Relaxed structures: R-3m RbLaO2(0001) on Pmc21 AlGaN2(110) [wurtzite (10-10)]

8 cells of RbLaO2(0001) on 3 of AlGaN2(110), with [1-100] along [1-10]; the film is strained by +2.5% and −2.6% in the plane and +0.2% along its normal. The learned potential PET-MAD placed the film on the substrate, for up to three pairs of terminations. DFT then relaxed up to 6 Å on each side of the interface, with the rest of the substrate held and the rest of the film rigid, and the same atoms of each slab alone.

The interface (42 Al, 42 Ga, 24 La, 84 N, 48 O and 24 Rb atoms), relaxed in r2SCAN+rVV10:
264
Lattice="0 6.2776 0 -15.2632 0 0 0 0 53.76" pbc="T T F"
N -14.599 0.733 7.372
N -9.511 0.733 7.372
N -4.424 0.733 7.372
N -14.666 3.94 7.37
N -9.578 3.94 7.37
N -4.49 3.94 7.37
Al -12.853 0.768 7.594
Al -7.765 0.768 7.594
Al -2.677 0.768 7.594
Ga -12.872 3.917 7.594
Ga -7.784 3.917 7.594
Ga -2.696 3.917 7.594
Ga -15.234 2.321 8.146
Ga -10.147 2.321 8.146
Ga -5.059 2.321 8.146
N -12.101 2.312 8.246
N -7.013 2.312 8.246
N -1.926 2.312 8.246
Al -15.242 5.492 8.153
N -12.045 5.51 8.185
Al -10.155 5.492 8.153
N -6.957 5.51 8.185
Al -5.067 5.492 8.153
N -1.869 5.51 8.185
N -14.685 5.511 10.026
N -9.598 5.511 10.026
N -4.51 5.511 10.026
N -14.608 2.307 10.067
Al -12.729 2.336 10.087
N -9.52 2.307 10.067
Al -7.641 2.336 10.087
N -4.433 2.307 10.067
Al -2.553 2.336 10.087
Ga -12.74 5.49 10.086
Ga -7.652 5.49 10.086
Ga -2.564 5.49 10.086
Al -15.25 0.778 10.938
N -12.06 0.804 10.928
Al -10.162 0.778 10.938
N -6.972 0.804 10.928
Al -5.074 0.778 10.938
N -1.885 0.804 10.928
Ga -15.247 3.901 10.94
Ga -10.159 3.901 10.94
Ga -5.071 3.901 10.94
N -12.126 3.882 10.963
N -7.039 3.882 10.963
N -1.951 3.882 10.963
N -14.683 0.807 12.743
N -9.595 0.807 12.743
N -4.507 0.807 12.743
Ga -12.722 0.782 12.757
Ga -7.634 0.782 12.757
Ga -2.546 0.782 12.757
N -14.608 3.876 12.783
Al -12.72 3.909 12.764
N -9.52 3.876 12.783
Al -7.632 3.909 12.764
N -4.433 3.876 12.783
Al -2.544 3.909 12.764
N -12.064 2.38 13.648
N -6.976 2.38 13.648
N -1.889 2.38 13.648
Al -10.176 2.348 13.666
Al -5.088 2.348 13.666
Al 0 2.348 13.666
N -12.139 5.449 13.688
N -7.051 5.449 13.688
N -1.963 5.449 13.688
Ga -10.178 5.475 13.673
Ga -5.09 5.475 13.673
Ga -0.002 5.475 13.673
N -14.683 2.379 15.462
Ga -12.722 2.354 15.477
N -9.595 2.379 15.462
Ga -7.634 2.354 15.477
N -4.507 2.379 15.462
Ga -2.546 2.354 15.477
N -14.608 5.448 15.503
N -9.52 5.448 15.503
N -4.433 5.448 15.503
Al -12.72 5.481 15.484
Al -7.632 5.481 15.484
Al -2.544 5.481 15.484
N -12.139 0.744 16.408
N -7.051 0.744 16.408
N -1.963 0.744 16.408
Ga -10.178 0.769 16.393
Ga -5.09 0.769 16.393
Ga -0.002 0.769 16.393
Al -10.176 3.92 16.386
Al -5.088 3.92 16.386
Al 0 3.92 16.386
N -12.064 3.952 16.367
N -6.976 3.952 16.367
N -1.889 3.952 16.367
N -14.608 0.743 18.223
N -9.52 0.743 18.223
N -4.433 0.743 18.223
Al -12.72 0.775 18.204
Al -7.632 0.775 18.204
Al -2.544 0.775 18.204
Ga -12.722 3.926 18.197
Ga -7.634 3.926 18.197
Ga -2.546 3.926 18.197
N -14.683 3.951 18.182
N -9.595 3.951 18.182
N -4.507 3.951 18.182
N -12.139 2.316 19.127
Ga -10.178 2.341 19.113
N -7.051 2.316 19.127
Ga -5.09 2.341 19.113
N -1.963 2.316 19.127
Ga -0.002 2.341 19.113
N -12.064 5.524 19.087
Al -10.176 5.492 19.106
N -6.976 5.524 19.087
Al -5.088 5.492 19.106
N -1.889 5.524 19.087
Al 0 5.492 19.106
N -14.604 2.321 20.944
Al -12.706 2.342 20.934
N -9.516 2.321 20.946
Al -7.62 2.342 20.937
N -4.428 2.32 20.946
Al -2.531 2.342 20.937
N -14.672 5.518 20.902
Ga -12.705 5.505 20.933
N -9.583 5.518 20.904
Ga -7.618 5.505 20.934
N -4.495 5.518 20.903
Ga -2.529 5.504 20.935
N -12.061 0.82 21.811
Al -10.182 0.783 21.791
N -6.973 0.819 21.818
Al -5.094 0.783 21.788
N -1.886 0.819 21.816
Al -0.007 0.784 21.785
N -12.138 3.89 21.837
Ga -10.193 3.918 21.797
N -7.05 3.889 21.842
Ga -5.104 3.917 21.792
N -1.965 3.889 21.845
Ga -0.019 3.918 21.79
N -14.64 0.811 23.611
N -9.558 0.811 23.621
N -4.467 0.81 23.62
Ga -12.684 0.804 23.74
Ga -7.605 0.804 23.749
N -14.582 3.895 23.683
Al -12.689 3.913 23.698
N -9.496 3.896 23.692
Al -7.605 3.911 23.705
N -4.407 3.894 23.69
Al -2.513 3.911 23.715
Ga -2.509 0.804 23.75
Al -10.3 2.353 24.286
Al -5.217 2.351 24.274
Al -0.119 2.351 24.273
Ga -5.229 5.492 24.319
Ga -0.129 5.495 24.315
Ga -10.307 5.494 24.354
N -12.05 2.403 24.516
N -6.963 2.403 24.525
N -1.867 2.401 24.527
N -12.121 5.457 24.506
N -7.034 5.455 24.516
N -1.937 5.457 24.518
Rb -12.251 4.006 27.392
Rb -8.232 3.993 27.386
Rb -4.514 3.987 27.496
Rb -0.883 3.983 27.472
O -10.271 5.104 29.117
O -14.143 5.104 29.162
O -6.437 5.098 29.174
O -2.678 5.094 29.202
O -12.209 2.177 29.393
O -8.365 2.184 29.376
O -4.556 2.189 29.388
O -0.767 2.183 29.41
La -12.199 6.275 30.279
La -8.382 6.275 30.279
La -4.569 6.276 30.326
La -0.75 6.274 30.315
La -14.103 3.128 30.546
La -10.288 3.129 30.507
La -6.481 3.126 30.567
La -2.658 3.122 30.602
O -10.286 0.954 31.547
O -2.665 0.949 31.605
O -14.103 0.951 31.574
O -6.478 0.951 31.581
O -12.19 4.244 31.666
O -8.389 4.239 31.671
O -4.574 4.233 31.705
O -0.747 4.237 31.701
Rb -12.199 2.068 33.671
Rb -8.383 2.068 33.671
Rb -4.567 2.068 33.671
Rb -0.751 2.068 33.671
Rb -14.107 5.207 33.671
Rb -10.291 5.207 33.671
Rb -6.475 5.207 33.671
Rb -2.659 5.207 33.671
O -14.106 3.124 35.728
O -10.29 3.124 35.728
O -6.474 3.124 35.728
O -2.659 3.124 35.728
O -12.198 6.263 35.728
O -8.382 6.263 35.728
O -4.567 6.263 35.728
O -0.751 6.263 35.728
La -14.106 1.022 36.923
La -10.29 1.022 36.923
La -6.474 1.022 36.923
La -2.659 1.022 36.923
La -12.198 4.161 36.923
La -8.382 4.161 36.923
La -4.566 4.161 36.923
La -0.751 4.161 36.923
O -12.198 2.06 38.117
O -8.382 2.06 38.117
O -4.566 2.06 38.117
O -0.751 2.06 38.117
O -14.106 5.198 38.117
O -10.29 5.198 38.117
O -6.474 5.198 38.117
O -2.659 5.198 38.117
Rb -14.107 3.114 40.175
Rb -10.291 3.114 40.175
Rb -6.475 3.114 40.175
Rb -2.659 3.114 40.175
Rb -12.199 6.253 40.175
Rb -8.383 6.253 40.175
Rb -4.567 6.253 40.175
Rb -0.751 6.253 40.175
O -12.206 4.078 42.142
O -8.39 4.078 42.142
O -4.574 4.078 42.142
O -0.758 4.078 42.142
O -14.111 1.066 42.234
O -10.296 1.066 42.234
O -6.48 1.066 42.234
O -2.664 1.066 42.234
La -14.116 5.185 43.295
La -10.3 5.185 43.295
La -6.484 5.185 43.295
La -2.669 5.185 43.295
La -12.209 2.035 43.52
La -8.393 2.035 43.52
La -4.577 2.035 43.52
La -0.761 2.035 43.52
O -12.205 6.136 44.454
O -8.39 6.136 44.454
O -4.574 6.136 44.454
O -0.758 6.136 44.454
O -14.113 3.188 44.658
O -10.297 3.188 44.658
O -6.481 3.188 44.658
O -2.665 3.188 44.658
Rb -12.202 4.309 46.43
Rb -8.386 4.309 46.43
Rb -4.57 4.309 46.43
Rb -0.754 4.309 46.43

The strained slab of R-3m RbLaO2(0001) alone (24 La, 48 O and 24 Rb atoms), relaxed in r2SCAN+rVV10:
96
Lattice="0 6.2776 0 -15.2632 0 0 0 0 33.6" pbc="T T F"
Rb -12.202 3.958 7.346
Rb -8.386 3.958 7.346
Rb -4.57 3.958 7.346
Rb -0.755 3.958 7.346
O -14.11 5.056 9.004
O -10.294 5.056 9.004
O -6.479 5.056 9.004
O -2.663 5.056 9.004
O -12.203 2.148 9.243
O -8.387 2.148 9.243
O -4.571 2.148 9.243
O -0.755 2.148 9.243
La -12.203 6.24 10.179
La -8.387 6.24 10.179
La -4.572 6.24 10.179
La -0.756 6.24 10.179
La -14.111 3.088 10.431
La -10.295 3.088 10.431
La -6.479 3.088 10.431
La -2.663 3.088 10.431
O -14.111 0.906 11.437
O -10.295 0.906 11.437
O -6.479 0.906 11.437
O -2.663 0.906 11.437
O -12.203 4.196 11.547
O -8.387 4.196 11.547
O -4.571 4.196 11.547
O -0.755 4.196 11.547
Rb -12.204 2.025 13.548
Rb -8.388 2.025 13.548
Rb -4.572 2.025 13.548
Rb -0.756 2.025 13.548
Rb -14.112 5.164 13.548
Rb -10.296 5.164 13.548
Rb -6.48 5.164 13.548
Rb -2.664 5.164 13.548
O -14.111 3.081 15.606
O -10.295 3.081 15.606
O -6.48 3.081 15.606
O -2.664 3.081 15.606
O -12.203 6.22 15.606
O -8.387 6.22 15.606
O -4.572 6.22 15.606
O -0.756 6.22 15.606
La -14.111 0.979 16.8
La -10.295 0.979 16.8
La -6.479 0.979 16.8
La -2.664 0.979 16.8
La -12.203 4.118 16.8
La -8.387 4.118 16.8
La -4.572 4.118 16.8
La -0.756 4.118 16.8
O -12.203 2.016 17.995
O -8.387 2.016 17.995
O -4.572 2.016 17.995
O -0.756 2.016 17.995
O -14.111 5.155 17.995
O -10.295 5.155 17.995
O -6.479 5.155 17.995
O -2.664 5.155 17.995
Rb -14.112 3.071 20.052
Rb -10.296 3.071 20.052
Rb -6.48 3.071 20.052
Rb -2.664 3.071 20.052
Rb -12.204 6.21 20.052
Rb -8.388 6.21 20.052
Rb -4.572 6.21 20.052
Rb -0.756 6.21 20.052
O -12.211 4.035 22.02
O -8.395 4.035 22.02
O -4.579 4.035 22.02
O -0.763 4.035 22.02
O -14.117 1.023 22.112
O -10.301 1.023 22.112
O -6.485 1.023 22.112
O -2.669 1.023 22.112
La -14.121 5.142 23.173
La -10.305 5.142 23.173
La -6.489 5.142 23.173
La -2.674 5.142 23.173
La -12.214 1.992 23.397
La -8.398 1.992 23.397
La -4.582 1.992 23.397
La -0.767 1.992 23.397
O -12.21 6.093 24.331
O -8.395 6.093 24.331
O -4.579 6.093 24.331
O -0.763 6.093 24.331
O -14.118 3.145 24.535
O -10.302 3.145 24.535
O -6.486 3.145 24.535
O -2.67 3.145 24.535
Rb -12.207 4.266 26.307
Rb -8.391 4.266 26.307
Rb -4.575 4.266 26.307
Rb -0.759 4.266 26.307
